In2Al2GaP3S3 (Pmm2)

This crystal was modelled from In2Ga3P3S3 (Pmm2; itself a constructed crystal) by replacing 66.7% of the Ga by Al in an ordered pattern.

Method
Structure relaxed by r2SCAN in the program VASP. Also run on that structure: the hybrid HSE06 (VASP). Relaxed separately: PBEsol (VASP).

Computing times, on virtual CPUs of a shared AMD EPYC server
Method | k-points | One run
r2SCAN (VASP) | 6×2×5 | 3.3 min on 2 CPUs
PBEsol (VASP) | 6×2×5 | 3 min on 1 CPU
TASK (VASP) | 6×2×5 | 22 min on 1 CPU
DD-RSH-CAM (VASP) | 4×1×3 | 4.1 min on 4 CPUs
HSE06 (VASP) | 4×1×3 | 3.7 min on 4 CPUs
One run is the wall time to compute the 11-atom cell from scratch, at fixed geometry with those k-points, plus any analysis of its bands, orbitals and charges, which differs between methods. One run of DD-RSH-CAM (VASP) leaves out the run for its permittivity.

The formation energy's elemental references include orthorhombic P and the S8 molecule.

Properties
Property | Method and value
Band gap (eV) | r2SCAN gives 1.67, HSE06 gives 2.30, PBEsol gives 1.18
Formation energy (eV/atom) | r2SCAN gives −0.715, PBEsol gives −0.544
Volume per atom (Å³) | r2SCAN gives 23.19, PBEsol gives 22.83
Bulk modulus (GPa) | r2SCAN gives 51, PBEsol gives 47
Harmonic-mean electron mass (m_e) | PBEsol gives 0.225
Harmonic-mean hole mass (m_e) | r2SCAN gives 1.07, PBEsol gives 0.91

In r2SCAN the gap is direct; the valence edge is mainly S p.

Stability
At 0 K, PBEsol finds no imaginary vibration at the zone centre. Its r2SCAN energy of mixing from In2Ga3P3S3 and In2Al3P3S3 in the Pmm2 structure is −8 meV/atom.

Structure
Orthorhombic, Pmm2 (No. 25), with a = 3.909 Å, b = 11.909 Å, c = 5.479 Å
P 1c (1/2, 0, 0.766), 2g (0, 0.1600, 0.268)
S 1b (0, 1/2, 0.253), 2h (1/2, 0.3287, 0.710)
Ga 1a (0, 0, 0.013)
Al 2h (1/2, 0.1615, 0.513)
In 2g (0, 0.3357, 0.002)

Al has 3 P at 2.37 and 1 S at 2.27 Å; In has 1 P at 2.55 and 3 S at 2.39 to 2.53 Å; Ga has 4 P at 2.36 to 2.38 Å.